Relaxed structures: Mg3HgTe4

In Mg3HgTe4, one Hg atom in 4 was replaced by Ga or In. All runs used one cell of 32 atoms, in which the atoms and the lattice relaxed.

Mg3HgTe4 (P-43m), relaxed in SOGGA11 (VASP):
{"group": "P-43m", "cell": {"a": 6.651}, "sites": [["Hg", "1a", 0, 0, 0], ["Mg", "3c", 0, 0.5, 0.5], ["Te", "4e", 0.2542, 0.2542, 0.2542]]}

Mg3HgTe4 (P-43m), relaxed in r2SCAN+D4 (our DFT code):
{"group": "P-43m", "cell": {"a": 6.466}, "sites": [["Hg", "1a", 0, 0, 0], ["Mg", "3c", 0, 0.5, 0.5], ["Te", "4e", 0.254, 0.254, 0.254]]}

Ga substituting for Hg in Mg3HgTe4 (P-43m), 1 in 4, spin-polarized, relaxed in r2SCAN (our DFT code):
{"group": "I-43m", "cell": {"a": 12.978}, "sites": [["Ga", "2a", 0, 0, 0], ["Hg", "6b", 0, 0, 0.5], ["Mg", "24g", 0.0001, 0.2498, 0.7502], ["Te", "8c", 0.1249, 0.1249, 0.1249], ["Te", "24g", 0.127, 0.3727, 0.3727]]}

Ga substituting for Hg in Mg3HgTe4 (P-43m), 1 in 4, spin-polarized, relaxed in PBEsol (our DFT code):
{"group": "I-43m", "cell": {"a": 12.904}, "sites": [["Ga", "2a", 0, 0, 0], ["Hg", "6b", 0, 0, 0.5], ["Mg", "24g", 0.0005, 0.2497, 0.7503], ["Te", "8c", 0.1233, 0.1233, 0.1233], ["Te", "24g", 0.1264, 0.3729, 0.3729]]}

Ga substituting for Hg in Mg3HgTe4 (P-43m), 1 in 4, spin-polarized, relaxed in SOGGA11 (VASP):
{"group": "I-43m", "cell": {"a": 13.29}, "sites": [["Ga", "2a", 0, 0, 0], ["Hg", "6b", 0, 0, 0.5], ["Mg", "24g", 0.0004, 0.2497, 0.7503], ["Te", "8c", 0.1251, 0.1251, 0.1251], ["Te", "24g", 0.1271, 0.3724, 0.3724]]}

Ga substituting for Hg in Mg3HgTe4 (P-43m), 1 in 4, spin-polarized, relaxed in r2SCAN+D4 (our DFT code):
{"group": "I-43m", "cell": {"a": 12.925}, "sites": [["Ga", "2a", 0, 0, 0], ["Hg", "6b", 0, 0, 0.5], ["Mg", "24g", 0.0001, 0.2498, 0.7502], ["Te", "8c", 0.1248, 0.1248, 0.1248], ["Te", "24g", 0.1271, 0.3726, 0.3726]]}

Ga substituting for Hg in Mg3HgTe4 (P-43m), 1 in 4, spin-polarized, relaxed in HSE06 (VASP):
{"group": "I-43m", "cell": {"a": 12.955}, "sites": [["Ga", "2a", 0, 0, 0], ["Hg", "6b", 0, 0, 0.5], ["Mg", "24g", 0.0004, 0.2498, 0.7502], ["Te", "8c", 0.1241, 0.1241, 0.1241], ["Te", "24g", 0.127, 0.3726, 0.3726]]}

In substituting for Hg in Mg3HgTe4 (P-43m), 1 in 4, spin-polarized, relaxed in r2SCAN (our DFT code):
{"group": "I-43m", "cell": {"a": 13.027}, "sites": [["Hg", "6b", 0, 0, 0.5], ["In", "2a", 0, 0, 0], ["Mg", "24g", 0.0007, 0.2517, 0.7483], ["Te", "8c", 0.1304, 0.1304, 0.1304], ["Te", "24g", 0.1268, 0.1268, 0.6275]]}

In substituting for Hg in Mg3HgTe4 (P-43m), 1 in 4, spin-polarized, relaxed in PBEsol (our DFT code):
{"group": "I-43m", "cell": {"a": 12.955}, "sites": [["Hg", "6b", 0, 0, 0.5], ["In", "2a", 0, 0, 0], ["Mg", "24g", 0.0009, 0.2518, 0.7482], ["Te", "8c", 0.1299, 0.1299, 0.1299], ["Te", "24g", 0.1263, 0.1263, 0.6268]]}

In substituting for Hg in Mg3HgTe4 (P-43m), 1 in 4, spin-polarized, relaxed in SOGGA11 (VASP):
{"group": "I-43m", "cell": {"a": 13.346}, "sites": [["Hg", "6b", 0, 0, 0.5], ["In", "2a", 0, 0, 0], ["Mg", "24g", 0.0001, 0.2516, 0.7484], ["Te", "8c", 0.1311, 0.1311, 0.1311], ["Te", "24g", 0.1268, 0.1268, 0.6277]]}

In substituting for Hg in Mg3HgTe4 (P-43m), 1 in 4, spin-polarized, relaxed in r2SCAN+D4 (our DFT code):
{"group": "I-43m", "cell": {"a": 12.975}, "sites": [["Hg", "6b", 0, 0, 0.5], ["In", "2a", 0, 0, 0], ["Mg", "24g", 0.0007, 0.2517, 0.7483], ["Te", "8c", 0.1304, 0.1304, 0.1304], ["Te", "24g", 0.1269, 0.1269, 0.6275]]}

In substituting for Hg in Mg3HgTe4 (P-43m), 1 in 4, spin-polarized, relaxed in HSE06 (VASP):
{"group": "I-43m", "cell": {"a": 13.006}, "sites": [["Hg", "6b", 0, 0, 0.5], ["In", "2a", 0, 0, 0], ["Mg", "24g", 0.0004, 0.2518, 0.7482], ["Te", "8c", 0.1305, 0.1305, 0.1305], ["Te", "24g", 0.1265, 0.1265, 0.6274]]}
